Relaxed structures from a DFT study of these cases:
- a 2-atom Cu cluster on bare α-MoO3(010)
- a single Cu adatom on bare α-MoO3(010)
- a 3-atom Cu cluster on bare α-MoO3(010)
- a 4-atom Cu cluster on bare α-MoO3(010)
- a 5-atom Cu cluster on bare α-MoO3(010)
- a 6-atom Cu cluster on bare α-MoO3(010)

They can include metastable forms and reference structures, such as a clean host or a free molecule. Learned potentials proposed many of the starting structures, and made any amorphous part.

A clean slab (18 Mo and 54 O atoms), relaxed in r2SCAN+rVV10 with the first 27 atoms held:
72
Lattice="11.0355 0 0 0 11.7096 0 0 0 24.7" pbc="T T F"
O 2.754 3.767 2
O 6.432 3.767 2
O 10.111 3.767 2
O 2.754 7.671 2
O 6.432 7.671 2
O 10.111 7.671 2
O 2.754 11.574 2
O 6.432 11.574 2
O 10.111 11.574 2
Mo 2.754 3.602 3.657
Mo 6.432 3.602 3.657
Mo 10.111 3.602 3.657
Mo 2.754 7.505 3.657
Mo 6.432 7.505 3.657
Mo 10.111 7.505 3.657
Mo 2.754 11.409 3.657
Mo 6.432 11.409 3.657
Mo 10.111 11.409 3.657
O 2.754 1.868 3.876
O 6.432 1.868 3.876
O 10.111 1.868 3.876
O 2.754 5.771 3.876
O 6.432 5.771 3.876
O 10.111 5.771 3.876
O 2.754 9.674 3.876
O 6.432 9.674 3.876
O 10.111 9.674 3.876
O 0.914 3.9 4.194
O 4.593 3.9 4.194
O 8.271 3.9 4.194
O 0.914 7.803 4.194
O 4.593 7.803 4.194
O 8.271 7.803 4.194
O 0.914 11.706 4.194
O 4.593 11.706 4.194
O 8.271 11.706 4.194
O 2.754 3.897 6.03
O 6.432 3.897 6.03
O 10.111 3.897 6.03
O 2.754 7.8 6.03
O 6.432 7.8 6.03
O 10.111 7.8 6.03
O 2.754 11.703 6.03
O 6.432 11.703 6.03
O 10.111 11.703 6.03
O 0.914 2.026 6.342
O 4.593 2.026 6.342
O 8.271 2.026 6.342
O 0.914 5.929 6.342
O 4.593 5.929 6.342
O 8.271 5.929 6.342
O 0.914 9.832 6.342
O 4.593 9.832 6.342
O 8.271 9.832 6.342
Mo 0.914 0.291 6.566
Mo 4.593 0.291 6.566
Mo 8.271 0.291 6.566
Mo 0.914 4.194 6.566
Mo 4.593 4.194 6.566
Mo 8.271 4.194 6.566
Mo 0.914 8.097 6.566
Mo 4.593 8.097 6.566
Mo 8.271 8.097 6.566
O 0.914 0.128 8.224
O 4.593 0.128 8.224
O 8.271 0.128 8.224
O 0.914 4.031 8.224
O 4.593 4.031 8.224
O 8.271 4.031 8.224
O 0.914 7.934 8.224
O 4.593 7.934 8.224
O 8.271 7.934 8.224

A slab (1 Cu, 18 Mo and 54 O atoms, net moment 1 μB), relaxed in r2SCAN+rVV10 with the first 27 atoms held:
73
Lattice="11.0355 0 0 0 11.7096 0 0 0 24.7" pbc="T T F"
O 2.754 3.767 2
O 6.432 3.767 2
O 10.111 3.767 2
O 2.754 7.671 2
O 6.432 7.671 2
O 10.111 7.671 2
O 2.754 11.574 2
O 6.432 11.574 2
O 10.111 11.574 2
Mo 2.754 3.602 3.657
Mo 6.432 3.602 3.657
Mo 10.111 3.602 3.657
Mo 2.754 7.505 3.657
Mo 6.432 7.505 3.657
Mo 10.111 7.505 3.657
Mo 2.754 11.408 3.657
Mo 6.432 11.408 3.657
Mo 10.111 11.408 3.657
O 2.754 1.868 3.876
O 6.432 1.868 3.876
O 10.111 1.868 3.876
O 2.754 5.771 3.876
O 6.432 5.771 3.876
O 10.111 5.771 3.876
O 2.754 9.674 3.876
O 6.432 9.674 3.876
O 10.111 9.674 3.876
O 0.914 0.018 4.241
O 0.915 3.892 4.206
O 4.59 3.888 4.196
O 8.275 3.893 4.191
O 0.915 7.792 4.209
O 4.591 7.791 4.192
O 8.274 7.797 4.186
O 4.588 11.692 4.184
O 8.276 11.699 4.18
O 2.733 0.003 5.991
O 6.444 0.008 6.041
O 10.12 0.003 5.983
O 2.724 3.918 6.042
O 6.443 3.907 6.03
O 10.13 3.912 6.032
O 2.734 7.804 6.016
O 6.445 7.822 6.044
O 10.12 7.798 6.005
O 0.905 9.794 6.197
O 8.307 9.824 6.341
O 4.583 1.982 6.371
O 8.298 2.011 6.359
O 4.599 5.898 6.381
O 8.285 5.921 6.363
O 4.579 9.803 6.359
Mo 0.912 0.246 6.479
O 0.909 1.986 6.486
O 0.906 5.961 6.471
Mo 0.913 8.062 6.51
Mo 4.59 0.203 6.585
Mo 8.269 0.258 6.568
Mo 4.59 4.117 6.591
Mo 0.911 4.191 6.608
Mo 8.268 4.168 6.577
Mo 4.592 8.017 6.59
Mo 8.27 8.07 6.572
O 4.542 0.069 8.246
O 8.314 0.101 8.23
O 8.264 4.017 8.238
O 8.303 7.944 8.237
O 0.917 11.562 8.192
O 0.916 3.998 8.264
O 4.594 3.982 8.25
O 4.556 7.917 8.253
O 0.919 8.202 8.257
Cu 0.926 9.91 8.952

A slab (1 Cu, 18 Mo and 54 O atoms, net moment 1 μB), relaxed in r2SCAN+rVV10 with the first 27 atoms held:
73
Lattice="11.0355 0 0 0 11.7096 0 0 0 24.7" pbc="T T F"
O 2.754 3.767 2
O 6.432 3.767 2
O 10.111 3.767 2
O 2.754 7.671 2
O 6.432 7.671 2
O 10.111 7.671 2
O 2.754 11.574 2
O 6.432 11.574 2
O 10.111 11.574 2
Mo 2.754 3.602 3.657
Mo 6.432 3.602 3.657
Mo 10.111 3.602 3.657
Mo 2.754 7.505 3.657
Mo 6.432 7.505 3.657
Mo 10.111 7.505 3.657
Mo 2.754 11.408 3.657
Mo 6.432 11.408 3.657
Mo 10.111 11.408 3.657
O 2.754 1.868 3.876
O 6.432 1.868 3.876
O 10.111 1.868 3.876
O 2.754 5.771 3.876
O 6.432 5.771 3.876
O 10.111 5.771 3.876
O 2.754 9.674 3.876
O 6.432 9.674 3.876
O 10.111 9.674 3.876
O 0.91 3.891 4.181
O 4.598 3.892 4.181
O 8.271 3.922 4.241
O 0.911 7.795 4.192
O 4.596 7.796 4.192
O 8.271 7.796 4.209
O 0.913 11.699 4.187
O 4.595 11.7 4.188
O 8.271 11.695 4.209
O 2.755 0.02 6.04
O 2.755 3.914 6.038
O 6.445 3.907 5.987
O 10.097 3.907 5.986
O 2.755 7.811 6.027
O 6.453 7.822 6.033
O 10.089 7.822 6.034
O 6.443 11.704 6.011
O 10.099 11.705 6.01
O 8.27 1.987 6.197
O 0.895 2.008 6.348
O 4.614 2.01 6.348
O 0.899 5.901 6.364
O 4.609 5.903 6.362
O 0.91 9.813 6.37
O 4.598 9.815 6.369
Mo 8.273 0.251 6.51
Mo 8.272 4.143 6.479
O 8.271 5.886 6.483
O 8.271 9.864 6.471
Mo 0.915 0.24 6.578
Mo 4.594 0.244 6.578
Mo 0.914 4.137 6.575
Mo 4.593 4.141 6.575
Mo 0.915 8.048 6.582
Mo 4.593 8.052 6.582
Mo 8.272 8.091 6.604
O 0.879 0.126 8.243
O 4.627 0.128 8.242
O 8.277 3.753 8.193
O 0.868 3.989 8.237
O 4.637 3.993 8.237
O 0.918 7.906 8.242
O 4.59 7.909 8.242
O 8.277 0.396 8.257
O 8.273 7.901 8.261
Cu 8.289 2.102 8.949

A slab (1 Cu, 18 Mo and 54 O atoms, net moment 1 μB), relaxed in r2SCAN+rVV10 with the first 27 atoms held:
73
Lattice="11.0355 0 0 0 11.7096 0 0 0 24.7" pbc="T T F"
O 2.754 3.767 2
O 6.432 3.767 2
O 10.111 3.767 2
O 2.754 7.671 2
O 6.432 7.671 2
O 10.111 7.671 2
O 2.754 11.574 2
O 6.432 11.574 2
O 10.111 11.574 2
Mo 2.754 3.602 3.657
Mo 6.432 3.602 3.657
Mo 10.111 3.602 3.657
Mo 2.754 7.505 3.657
Mo 6.432 7.505 3.657
Mo 10.111 7.505 3.657
Mo 2.754 11.408 3.657
Mo 6.432 11.408 3.657
Mo 10.111 11.408 3.657
O 2.754 1.868 3.876
O 6.432 1.868 3.876
O 10.111 1.868 3.876
O 2.754 5.771 3.876
O 6.432 5.771 3.876
O 10.111 5.771 3.876
O 2.754 9.674 3.876
O 6.432 9.674 3.876
O 10.111 9.674 3.876
O 0.905 3.872 4.186
O 4.603 3.868 4.191
O 8.272 3.894 4.21
O 0.905 7.838 4.196
O 4.602 7.831 4.205
O 8.271 7.797 4.192
O 0.918 11.694 4.218
O 4.59 11.691 4.222
O 8.271 11.699 4.197
O 2.747 3.909 5.905
O 2.744 7.82 5.863
O 10.132 0.007 6.049
O 2.748 0.014 6.064
O 6.419 0.005 6.053
O 6.434 3.912 6.099
O 10.124 3.903 6.099
O 0.873 5.909 6.059
O 4.628 5.896 6.084
O 6.438 7.801 6.074
O 10.114 7.804 6.057
O 8.278 2.009 6.376
O 8.286 5.924 6.384
O 8.28 9.822 6.355
O 4.588 2.042 6.507
O 0.923 2.06 6.503
Mo 0.952 4.208 6.515
Mo 4.563 4.17 6.528
Mo 0.943 7.997 6.5
Mo 4.561 7.956 6.508
O 4.582 9.721 6.547
Mo 0.919 0.289 6.63
Mo 4.59 0.259 6.634
Mo 8.273 0.26 6.588
Mo 8.274 4.171 6.612
Mo 8.272 8.072 6.599
O 0.922 9.749 6.552
O 1.314 7.475 8.104
O 4.16 7.458 8.116
O 8.272 0.108 8.248
O 4.178 4.439 8.176
O 1.341 4.481 8.167
O 0.924 0.099 8.284
O 4.582 0.075 8.287
O 8.27 4.033 8.275
O 8.277 7.945 8.262
Cu 2.747 6.02 8.392

A clean slab (18 Mo and 54 O atoms), relaxed in PBEsol with the first 27 atoms held:
72
Lattice="11.0355 0 0 0 11.7096 0 0 0 24.7" pbc="T T F"
O 2.754 3.767 2
O 6.432 3.767 2
O 10.111 3.767 2
O 2.754 7.671 2
O 6.432 7.671 2
O 10.111 7.671 2
O 2.754 11.574 2
O 6.432 11.574 2
O 10.111 11.574 2
Mo 2.754 3.602 3.657
Mo 6.432 3.602 3.657
Mo 10.111 3.602 3.657
Mo 2.754 7.505 3.657
Mo 6.432 7.505 3.657
Mo 10.111 7.505 3.657
Mo 2.754 11.409 3.657
Mo 6.432 11.409 3.657
Mo 10.111 11.409 3.657
O 2.754 1.868 3.876
O 6.432 1.868 3.876
O 10.111 1.868 3.876
O 2.754 5.771 3.876
O 6.432 5.771 3.876
O 10.111 5.771 3.876
O 2.754 9.674 3.876
O 6.432 9.674 3.876
O 10.111 9.674 3.876
O 0.914 3.896 4.188
O 4.593 3.896 4.188
O 8.271 3.896 4.188
O 0.914 7.799 4.188
O 4.593 7.799 4.188
O 8.271 7.799 4.188
O 0.914 11.703 4.188
O 4.593 11.703 4.188
O 8.271 11.703 4.188
O 2.754 3.892 6.027
O 6.432 3.892 6.027
O 10.111 3.892 6.027
O 2.754 7.796 6.027
O 6.432 7.796 6.027
O 10.111 7.796 6.027
O 2.754 11.699 6.027
O 6.432 11.699 6.027
O 10.111 11.699 6.027
O 0.914 2.019 6.348
O 4.593 2.019 6.348
O 8.271 2.019 6.348
O 0.914 5.923 6.348
O 4.593 5.923 6.348
O 8.271 5.923 6.348
O 0.914 9.826 6.348
O 4.593 9.826 6.348
O 8.271 9.826 6.348
Mo 0.914 0.276 6.56
Mo 4.593 0.276 6.56
Mo 8.271 0.276 6.56
Mo 0.914 4.179 6.56
Mo 4.593 4.179 6.56
Mo 8.271 4.179 6.56
Mo 0.914 8.082 6.56
Mo 4.593 8.082 6.56
Mo 8.271 8.082 6.56
O 0.914 0.112 8.222
O 4.593 0.112 8.222
O 8.271 0.112 8.222
O 0.914 4.015 8.222
O 4.593 4.015 8.222
O 8.271 4.015 8.222
O 0.914 7.919 8.222
O 4.593 7.919 8.222
O 8.271 7.919 8.222

A slab (1 Cu, 18 Mo and 54 O atoms, net moment 1 μB), relaxed in PBEsol with the first 27 atoms held:
73
Lattice="11.0355 0 0 0 11.7096 0 0 0 24.7" pbc="T T F"
O 2.754 3.767 2
O 6.432 3.767 2
O 10.111 3.767 2
O 2.754 7.671 2
O 6.432 7.671 2
O 10.111 7.671 2
O 2.754 11.574 2
O 6.432 11.574 2
O 10.111 11.574 2
Mo 2.754 3.602 3.657
Mo 6.432 3.602 3.657
Mo 10.111 3.602 3.657
Mo 2.754 7.505 3.657
Mo 6.432 7.505 3.657
Mo 10.111 7.505 3.657
Mo 2.754 11.408 3.657
Mo 6.432 11.408 3.657
Mo 10.111 11.408 3.657
O 2.754 1.868 3.876
O 6.432 1.868 3.876
O 10.111 1.868 3.876
O 2.754 5.771 3.876
O 6.432 5.771 3.876
O 10.111 5.771 3.876
O 2.754 9.674 3.876
O 6.432 9.674 3.876
O 10.111 9.674 3.876
O 0.91 3.887 4.174
O 4.598 3.888 4.174
O 8.271 3.92 4.241
O 0.911 7.791 4.186
O 4.596 7.792 4.186
O 8.271 7.792 4.203
O 0.912 11.696 4.181
O 4.595 11.696 4.181
O 8.271 11.69 4.208
O 2.755 0.014 6.035
O 2.754 3.911 6.032
O 6.441 3.904 5.984
O 10.101 3.904 5.983
O 2.755 7.809 6.024
O 6.454 7.819 6.032
O 10.089 7.819 6.033
O 6.441 11.7 6.008
O 10.101 11.701 6.008
O 8.271 1.98 6.19
O 0.899 2.001 6.354
O 4.61 2.002 6.354
O 0.901 5.895 6.366
O 4.607 5.897 6.366
O 0.911 9.806 6.373
O 4.598 9.808 6.373
Mo 8.272 0.234 6.501
Mo 8.272 4.122 6.47
O 8.271 5.874 6.496
O 8.271 9.858 6.487
Mo 0.916 0.223 6.57
Mo 4.592 0.227 6.57
Mo 0.915 4.122 6.566
Mo 4.592 4.125 6.566
Mo 0.915 8.032 6.574
Mo 4.593 8.035 6.574
Mo 8.272 8.073 6.603
O 0.885 0.107 8.238
O 4.622 0.109 8.238
O 8.275 3.722 8.189
O 0.873 3.977 8.232
O 4.632 3.98 8.232
O 0.919 7.891 8.239
O 4.589 7.893 8.239
O 8.274 0.398 8.253
O 8.272 7.883 8.263
Cu 8.28 2.087 8.937

A clean slab (18 Mo and 54 O atoms), relaxed in rev-vdW-DF2 with the first 27 atoms held:
72
Lattice="11.0355 0 0 0 11.7096 0 0 0 24.7" pbc="T T F"
O 2.754 3.767 2
O 6.432 3.767 2
O 10.111 3.767 2
O 2.754 7.671 2
O 6.432 7.671 2
O 10.111 7.671 2
O 2.754 11.574 2
O 6.432 11.574 2
O 10.111 11.574 2
Mo 2.754 3.602 3.657
Mo 6.432 3.602 3.657
Mo 10.111 3.602 3.657
Mo 2.754 7.505 3.657
Mo 6.432 7.505 3.657
Mo 10.111 7.505 3.657
Mo 2.754 11.409 3.657
Mo 6.432 11.409 3.657
Mo 10.111 11.409 3.657
O 2.754 1.868 3.876
O 6.432 1.868 3.876
O 10.111 1.868 3.876
O 2.754 5.771 3.876
O 6.432 5.771 3.876
O 10.111 5.771 3.876
O 2.754 9.674 3.876
O 6.432 9.674 3.876
O 10.111 9.674 3.876
O 0.914 3.9 4.207
O 4.593 3.9 4.207
O 8.271 3.9 4.207
O 0.914 7.803 4.207
O 4.593 7.803 4.207
O 8.271 7.803 4.207
O 0.914 11.706 4.207
O 4.593 11.706 4.207
O 8.271 11.706 4.207
O 2.754 3.881 6.072
O 6.432 3.881 6.072
O 10.111 3.881 6.072
O 2.754 7.784 6.072
O 6.432 7.784 6.072
O 10.111 7.784 6.072
O 2.754 11.687 6.072
O 6.432 11.687 6.072
O 10.111 11.687 6.072
O 0.914 2.014 6.387
O 4.593 2.014 6.387
O 8.271 2.014 6.387
O 0.914 5.917 6.387
O 4.593 5.917 6.387
O 8.271 5.917 6.387
O 0.914 9.82 6.387
O 4.593 9.82 6.387
O 8.271 9.82 6.387
Mo 0.914 0.265 6.62
Mo 4.593 0.265 6.62
Mo 8.271 0.265 6.62
Mo 0.914 4.168 6.62
Mo 4.593 4.168 6.62
Mo 8.271 4.168 6.62
Mo 0.914 8.071 6.62
Mo 4.593 8.071 6.62
Mo 8.271 8.071 6.62
O 0.914 0.114 8.291
O 4.593 0.114 8.291
O 8.271 0.114 8.291
O 0.914 4.017 8.291
O 4.593 4.017 8.291
O 8.271 4.017 8.291
O 0.914 7.92 8.291
O 4.593 7.92 8.291
O 8.271 7.92 8.291

A slab (1 Cu, 18 Mo and 54 O atoms, net moment 1 μB), relaxed in rev-vdW-DF2 with the first 27 atoms held:
73
Lattice="11.0355 0 0 0 11.7096 0 0 0 24.7" pbc="T T F"
O 2.754 3.767 2
O 6.432 3.767 2
O 10.111 3.767 2
O 2.754 7.671 2
O 6.432 7.671 2
O 10.111 7.671 2
O 2.754 11.574 2
O 6.432 11.574 2
O 10.111 11.574 2
Mo 2.754 3.602 3.657
Mo 6.432 3.602 3.657
Mo 10.111 3.602 3.657
Mo 2.754 7.505 3.657
Mo 6.432 7.505 3.657
Mo 10.111 7.505 3.657
Mo 2.754 11.408 3.657
Mo 6.432 11.408 3.657
Mo 10.111 11.408 3.657
O 2.754 1.868 3.876
O 6.432 1.868 3.876
O 10.111 1.868 3.876
O 2.754 5.771 3.876
O 6.432 5.771 3.876
O 10.111 5.771 3.876
O 2.754 9.674 3.876
O 6.432 9.674 3.876
O 10.111 9.674 3.876
O 0.91 3.891 4.193
O 4.598 3.892 4.193
O 0.911 7.796 4.205
O 4.596 7.796 4.205
O 8.272 7.797 4.22
O 0.913 11.7 4.2
O 4.595 11.701 4.2
O 8.271 11.694 4.228
O 8.271 3.921 4.259
O 6.442 3.893 6.023
O 10.101 3.893 6.023
O 6.441 11.689 6.049
O 10.102 11.69 6.049
O 2.755 0.005 6.088
O 2.754 3.898 6.076
O 2.754 7.797 6.067
O 6.454 7.807 6.075
O 10.089 7.808 6.076
O 8.271 1.975 6.242
O 0.896 1.996 6.397
O 4.612 1.997 6.397
O 0.901 5.891 6.407
O 4.607 5.892 6.406
O 0.911 9.803 6.417
O 4.598 9.803 6.416
Mo 8.272 4.111 6.526
O 8.271 5.871 6.533
O 8.271 9.849 6.527
Mo 0.914 0.213 6.634
Mo 4.594 0.216 6.634
Mo 8.272 0.223 6.558
Mo 0.914 4.112 6.626
Mo 4.593 4.114 6.626
Mo 0.915 8.021 6.635
Mo 4.593 8.024 6.635
Mo 8.272 8.058 6.665
O 0.876 0.111 8.311
O 4.631 0.112 8.311
O 8.273 0.379 8.316
O 8.273 3.73 8.256
O 0.871 3.98 8.302
O 4.635 3.982 8.302
O 0.919 7.891 8.309
O 4.589 7.893 8.308
O 8.272 7.882 8.335
Cu 8.274 2.081 9.044

A slab (2 Cu, 18 Mo and 54 O atoms), relaxed in r2SCAN+rVV10 with the first 27 atoms held:
74
Lattice="11.0355 0 0 0 11.7096 0 0 0 24.7" pbc="T T F"
O 2.754 3.767 2
O 6.432 3.767 2
O 10.111 3.767 2
O 2.754 7.671 2
O 6.432 7.671 2
O 10.111 7.671 2
O 2.754 11.574 2
O 6.432 11.574 2
O 10.111 11.574 2
Mo 2.754 3.602 3.657
Mo 6.432 3.602 3.657
Mo 10.111 3.602 3.657
Mo 2.754 7.505 3.657
Mo 6.432 7.505 3.657
Mo 10.111 7.505 3.657
Mo 2.754 11.408 3.657
Mo 6.432 11.408 3.657
Mo 10.111 11.408 3.657
O 2.754 1.868 3.876
O 6.432 1.868 3.876
O 10.111 1.868 3.876
O 2.754 5.771 3.876
O 6.432 5.771 3.876
O 10.111 5.771 3.876
O 2.754 9.674 3.876
O 6.432 9.674 3.876
O 10.111 9.674 3.876
O 0.914 3.883 4.213
O 4.588 3.883 4.187
O 8.275 3.89 4.195
O 0.913 7.795 4.22
O 4.591 7.79 4.185
O 8.275 7.8 4.18
O 4.591 11.688 4.189
O 8.266 11.703 4.204
O 0.921 0.006 4.259
O 10.105 0.015 5.873
O 2.721 3.922 6.046
O 6.456 3.904 6.023
O 10.119 3.92 6.014
O 2.738 7.836 6.005
O 6.455 7.845 6.044
O 10.112 7.812 6.009
O 2.723 11.706 6.013
O 6.471 0.011 6.079
O 0.865 9.799 6.295
O 4.595 1.969 6.379
O 8.308 1.972 6.391
O 4.601 5.876 6.386
O 8.285 5.932 6.386
O 4.596 9.806 6.373
O 8.318 9.844 6.364
Mo 0.905 0.156 6.467
Mo 8.269 0.218 6.54
O 0.879 1.915 6.525
O 0.906 5.943 6.49
Mo 0.915 7.986 6.534
Mo 4.577 0.149 6.607
Mo 0.907 4.14 6.611
Mo 4.586 4.061 6.601
Mo 8.266 4.172 6.566
Mo 4.587 7.974 6.59
Mo 8.275 8.059 6.583
O 8.279 3.987 8.226
O 8.316 7.958 8.25
O 4.513 0.055 8.269
O 8.425 0.06 8.294
O 0.91 3.953 8.268
O 4.584 3.961 8.262
O 4.523 7.901 8.254
O 0.994 8.12 8.28
O 0.999 11.545 8.338
Cu 10.217 11.621 8.552
Cu 1.177 9.82 8.945

A slab (2 Cu, 18 Mo and 54 O atoms), relaxed in r2SCAN+rVV10 with the first 27 atoms held:
74
Lattice="11.0355 0 0 0 11.7096 0 0 0 24.7" pbc="T T F"
O 2.754 3.767 2
O 6.432 3.767 2
O 10.111 3.767 2
O 2.754 7.671 2
O 6.432 7.671 2
O 10.111 7.671 2
O 2.754 11.574 2
O 6.432 11.574 2
O 10.111 11.574 2
Mo 2.754 3.602 3.657
Mo 6.432 3.602 3.657
Mo 10.111 3.602 3.657
Mo 2.754 7.505 3.657
Mo 6.432 7.505 3.657
Mo 10.111 7.505 3.657
Mo 2.754 11.408 3.657
Mo 6.432 11.408 3.657
Mo 10.111 11.408 3.657
O 2.754 1.868 3.876
O 6.432 1.868 3.876
O 10.111 1.868 3.876
O 2.754 5.771 3.876
O 6.432 5.771 3.876
O 10.111 5.771 3.876
O 2.754 9.674 3.876
O 6.432 9.674 3.876
O 10.111 9.674 3.876
O 0.915 3.879 4.202
O 4.587 3.89 4.207
O 8.277 3.89 4.205
O 0.915 7.771 4.181
O 4.591 7.804 4.235
O 8.272 7.805 4.231
O 0.915 11.68 4.191
O 4.593 11.696 4.199
O 8.27 11.696 4.195
O 6.433 3.901 5.922
O 6.434 7.82 5.927
O 2.782 0.004 6.049
O 6.434 0.011 6.007
O 10.081 0.004 6.046
O 10.091 7.798 6.044
O 2.79 3.895 6.07
O 10.074 3.895 6.066
O 2.772 7.797 6.052
O 4.615 5.874 6.259
O 8.251 5.876 6.257
O 0.914 1.95 6.377
O 4.624 2.041 6.435
O 8.241 2.042 6.436
O 0.913 5.845 6.388
O 0.913 9.746 6.392
O 4.599 9.776 6.442
O 8.266 9.778 6.443
Mo 4.587 4.126 6.532
Mo 8.278 4.129 6.53
Mo 4.587 8.021 6.48
Mo 8.277 8.024 6.478
Mo 4.596 0.254 6.591
Mo 8.27 0.256 6.591
Mo 0.915 3.755 6.617
Mo 0.913 7.653 6.628
Mo 0.914 11.559 6.609
O 4.616 0.075 8.249
O 8.251 0.077 8.249
O 4.812 7.671 8.183
O 8.059 7.673 8.182
O 0.913 3.881 8.276
O 4.662 4.121 8.303
O 8.204 4.125 8.301
O 0.909 7.775 8.286
O 0.913 11.702 8.266
Cu 6.432 4.362 8.636
Cu 6.436 6.956 8.722

A slab (2 Cu, 18 Mo and 54 O atoms, net moment 2 μB), relaxed in r2SCAN+rVV10 with the first 27 atoms held:
74
Lattice="11.0355 0 0 0 11.7096 0 0 0 24.7" pbc="T T F"
O 2.754 3.767 2
O 6.432 3.767 2
O 10.111 3.767 2
O 2.754 7.671 2
O 6.432 7.671 2
O 10.111 7.671 2
O 2.754 11.574 2
O 6.432 11.574 2
O 10.111 11.574 2
Mo 2.754 3.602 3.657
Mo 6.432 3.602 3.657
Mo 10.111 3.602 3.657
Mo 2.754 7.505 3.657
Mo 6.432 7.505 3.657
Mo 10.111 7.505 3.657
Mo 2.754 11.408 3.657
Mo 6.432 11.408 3.657
Mo 10.111 11.408 3.657
O 2.754 1.868 3.876
O 6.432 1.868 3.876
O 10.111 1.868 3.876
O 2.754 5.771 3.876
O 6.432 5.771 3.876
O 10.111 5.771 3.876
O 2.754 9.674 3.876
O 6.432 9.674 3.876
O 10.111 9.674 3.876
O 0.908 3.885 4.242
O 4.6 3.911 4.169
O 8.275 3.903 4.172
O 4.584 7.793 4.189
O 8.277 7.797 4.175
O 0.915 11.688 4.214
O 4.589 11.704 4.186
O 8.275 11.705 4.186
O 0.916 7.809 4.265
O 2.859 3.888 5.915
O 2.772 0.035 6.032
O 10.096 0.06 6.037
O 6.404 3.922 6.017
O 2.759 7.802 6.009
O 6.423 7.824 6.032
O 10.106 7.798 6.001
O 6.426 11.69 6.017
O 10.031 3.878 6.06
O 0.922 5.81 6.235
O 8.277 9.818 6.343
O 4.632 2.035 6.402
O 8.203 2.039 6.396
O 0.941 2.061 6.436
Mo 0.917 4.036 6.436
O 4.603 5.92 6.389
O 8.247 5.95 6.35
O 4.585 9.829 6.358
Mo 0.91 8.014 6.486
O 0.912 9.781 6.492
Mo 0.918 0.206 6.623
Mo 4.595 0.281 6.58
Mo 8.265 0.289 6.577
Mo 4.605 4.176 6.567
Mo 8.262 4.197 6.605
Mo 4.592 8.09 6.572
Mo 8.267 8.075 6.576
O 4.577 0.112 8.242
O 8.274 0.104 8.235
O 0.901 7.621 8.192
O 4.552 7.917 8.234
O 8.31 7.93 8.239
O 0.926 0.114 8.282
O 4.587 4.01 8.322
O 8.251 4.079 8.27
O 0.976 4.145 8.383
Cu 2.788 4.08 8.623
Cu 0.945 5.935 8.847

A slab (2 Cu, 18 Mo and 54 O atoms, net moment 2 μB), relaxed in r2SCAN+rVV10 with the first 27 atoms held:
74
Lattice="11.0355 0 0 0 11.7096 0 0 0 24.7" pbc="T T F"
O 2.754 3.767 2
O 6.432 3.767 2
O 10.111 3.767 2
O 2.754 7.671 2
O 6.432 7.671 2
O 10.111 7.671 2
O 2.754 11.574 2
O 6.432 11.574 2
O 10.111 11.574 2
Mo 2.754 3.602 3.657
Mo 6.432 3.602 3.657
Mo 10.111 3.602 3.657
Mo 2.754 7.505 3.657
Mo 6.432 7.505 3.657
Mo 10.111 7.505 3.657
Mo 2.754 11.408 3.657
Mo 6.432 11.408 3.657
Mo 10.111 11.408 3.657
O 2.754 1.868 3.876
O 6.432 1.868 3.876
O 10.111 1.868 3.876
O 2.754 5.771 3.876
O 6.432 5.771 3.876
O 10.111 5.771 3.876
O 2.754 9.674 3.876
O 6.432 9.674 3.876
O 10.111 9.674 3.876
O 4.586 3.898 4.173
O 8.267 3.904 4.168
O 0.915 7.789 4.218
O 4.589 7.796 4.186
O 8.276 7.794 4.196
O 0.914 11.688 4.226
O 4.592 11.703 4.182
O 8.276 11.706 4.183
O 0.921 3.911 4.268
O 10.014 3.901 5.909
O 2.776 0.026 6.004
O 10.09 0.007 6.018
O 6.46 3.908 6.015
O 2.754 7.818 6.037
O 6.44 7.812 6.02
O 10.108 7.821 6.026
O 6.442 11.706 6.031
O 2.822 3.876 6.057
O 0.887 1.98 6.244
O 4.65 2.026 6.372
O 8.255 2.029 6.39
Mo 0.906 4.072 6.414
O 0.905 5.828 6.434
O 4.618 5.932 6.369
O 8.268 5.911 6.393
O 4.606 9.826 6.35
O 8.267 9.837 6.366
Mo 0.916 0.18 6.523
O 0.918 9.84 6.478
Mo 4.598 0.275 6.572
Mo 8.273 0.274 6.583
Mo 4.599 4.181 6.605
Mo 8.255 4.171 6.569
Mo 0.914 8.034 6.599
Mo 4.594 8.078 6.579
Mo 8.271 8.093 6.568
O 4.543 0.121 8.235
O 8.321 0.125 8.247
O 4.591 7.942 8.241
O 8.287 7.919 8.229
O 0.949 0.32 8.265
O 0.836 3.719 8.328
O 4.615 4.03 8.268
O 8.265 4.001 8.324
O 0.906 7.832 8.252
Cu 10.059 3.814 8.602
Cu 0.948 2.013 8.957
